Relaxed structures from a DFT study of these cases:
- perovskite BaTiO3 with 7 Ca for Ba in 8 formula units; one quasi-random cell, stress-free
- perovskite CaTiO3; stress-free

They can include metastable forms, forms that only their symmetry keeps from distorting, and reference structures, such as a clean host or a free molecule. Many lattices were held, and may come from another functional. Learned potentials proposed many of the starting structures, and made any amorphous part.

A crystal, started in the perovskite structure (BaCa7Ti8O24), relaxed in PBEsol with the lattice free:
{"group": "Pm", "cell": {"a": 7.71, "b": 7.632, "c": 7.742, "beta": 90.19}, "sites": [["Ba", "1b", 0.4969, 0.5, 0.5035], ["Ca", "1a", 0.4431, 0, 0.503], ["Ca", "1a", 0.4957, 0, 0.044], ["Ca", "1a", 0.9736, 0, 0.0122], ["Ca", "1a", 0.9967, 0, 0.5044], ["Ca", "1b", 0.0012, 0.5, 0.5539], ["Ca", "1b", 0.4904, 0.5, 0.0036], ["Ca", "1b", 0.9514, 0.5, 0.0045], ["O", "1a", 0.2138, 0, 0.7252], ["O", "1a", 0.2182, 0, 0.2644], ["O", "1a", 0.7999, 0, 0.2683], ["O", "1a", 0.8055, 0, 0.7306], ["O", "1b", 0.2858, 0.5, 0.7692], ["O", "1b", 0.2872, 0.5, 0.2234], ["O", "1b", 0.7194, 0.5, 0.2128], ["O", "1b", 0.723, 0.5, 0.7821], ["O", "2c", 0.0014, 0.2751, 0.1982], ["O", "2c", 0.0053, 0.2853, 0.7928], ["O", "2c", 0.2117, 0.2691, 0.4957], ["O", "2c", 0.2987, 0.2263, 0.0002], ["O", "2c", 0.5044, 0.2121, 0.7113], ["O", "2c", 0.5076, 0.2088, 0.2862], ["O", "2c", 0.7193, 0.2136, 0.9986], ["O", "2c", 0.7976, 0.2778, 0.4992], ["Ti", "2c", 0.2309, 0.2553, 0.2531], ["Ti", "2c", 0.2418, 0.248, 0.7702], ["Ti", "2c", 0.7371, 0.2394, 0.7602], ["Ti", "2c", 0.7453, 0.2475, 0.2655]]}

A crystal, started in the perovskite structure (BaCa7Ti8O24), relaxed in r2SCAN+rVV10 with the lattice free:
{"group": "Pm", "cell": {"a": 7.714, "b": 7.651, "c": 7.743, "beta": 90.15}, "sites": [["Ba", "1b", 0.497, 0.5, 0.5036], ["Ca", "1a", 0.4464, 0, 0.5029], ["Ca", "1a", 0.4967, 0, 0.0386], ["Ca", "1a", 0.9792, 0, 0.0111], ["Ca", "1a", 0.9965, 0, 0.504], ["Ca", "1b", 0.0003, 0.5, 0.5497], ["Ca", "1b", 0.493, 0.5, 0.0038], ["Ca", "1b", 0.9563, 0.5, 0.0047], ["O", "1a", 0.213, 0, 0.7257], ["O", "1a", 0.217, 0, 0.2673], ["O", "1a", 0.7983, 0, 0.2677], ["O", "1a", 0.8036, 0, 0.7318], ["O", "1b", 0.2844, 0.5, 0.7727], ["O", "1b", 0.2846, 0.5, 0.2217], ["O", "1b", 0.7208, 0.5, 0.2145], ["O", "1b", 0.7236, 0.5, 0.7818], ["O", "2c", 0.0015, 0.2748, 0.2004], ["O", "2c", 0.0047, 0.2843, 0.792], ["O", "2c", 0.2123, 0.2699, 0.4965], ["O", "2c", 0.2949, 0.2235, 0.0004], ["O", "2c", 0.5041, 0.2116, 0.7141], ["O", "2c", 0.5067, 0.2096, 0.2845], ["O", "2c", 0.7196, 0.2155, 0.999], ["O", "2c", 0.7963, 0.276, 0.4993], ["Ti", "2c", 0.2317, 0.2547, 0.253], ["Ti", "2c", 0.2414, 0.2479, 0.7694], ["Ti", "2c", 0.7381, 0.2398, 0.7602], ["Ti", "2c", 0.7454, 0.2471, 0.2642]]}

A crystal, started in the perovskite structure (BaCa7Ti8O24), relaxed in LDA with the lattice free:
{"group": "Pm", "cell": {"a": 7.613, "b": 7.573, "c": 7.659, "beta": 90.11}, "sites": [["Ba", "1b", 0.498, 0.5, 0.5032], ["Ca", "1a", 0.4421, 0, 0.5027], ["Ca", "1a", 0.496, 0, 0.0444], ["Ca", "1a", 0.9746, 0, 0.0114], ["Ca", "1a", 0.9973, 0, 0.5032], ["Ca", "1b", 0.0026, 0.5, 0.5552], ["Ca", "1b", 0.4904, 0.5, 0.0026], ["Ca", "1b", 0.9516, 0.5, 0.0045], ["O", "1a", 0.2112, 0, 0.7271], ["O", "1a", 0.2166, 0, 0.2636], ["O", "1a", 0.7999, 0, 0.2689], ["O", "1a", 0.8071, 0, 0.731], ["O", "1b", 0.2852, 0.5, 0.7688], ["O", "1b", 0.2871, 0.5, 0.224], ["O", "1b", 0.7186, 0.5, 0.2119], ["O", "1b", 0.7217, 0.5, 0.7835], ["O", "2c", 0.0006, 0.2747, 0.1968], ["O", "2c", 0.0039, 0.2861, 0.794], ["O", "2c", 0.2107, 0.2679, 0.4971], ["O", "2c", 0.3005, 0.2273, 0.0009], ["O", "2c", 0.5033, 0.2113, 0.7105], ["O", "2c", 0.5058, 0.2081, 0.2871], ["O", "2c", 0.7182, 0.2128, 0.9996], ["O", "2c", 0.7986, 0.2783, 0.5001], ["Ti", "2c", 0.2326, 0.255, 0.2523], ["Ti", "2c", 0.2429, 0.2477, 0.769], ["Ti", "2c", 0.7388, 0.2396, 0.7594], ["Ti", "2c", 0.7463, 0.2475, 0.264]]}
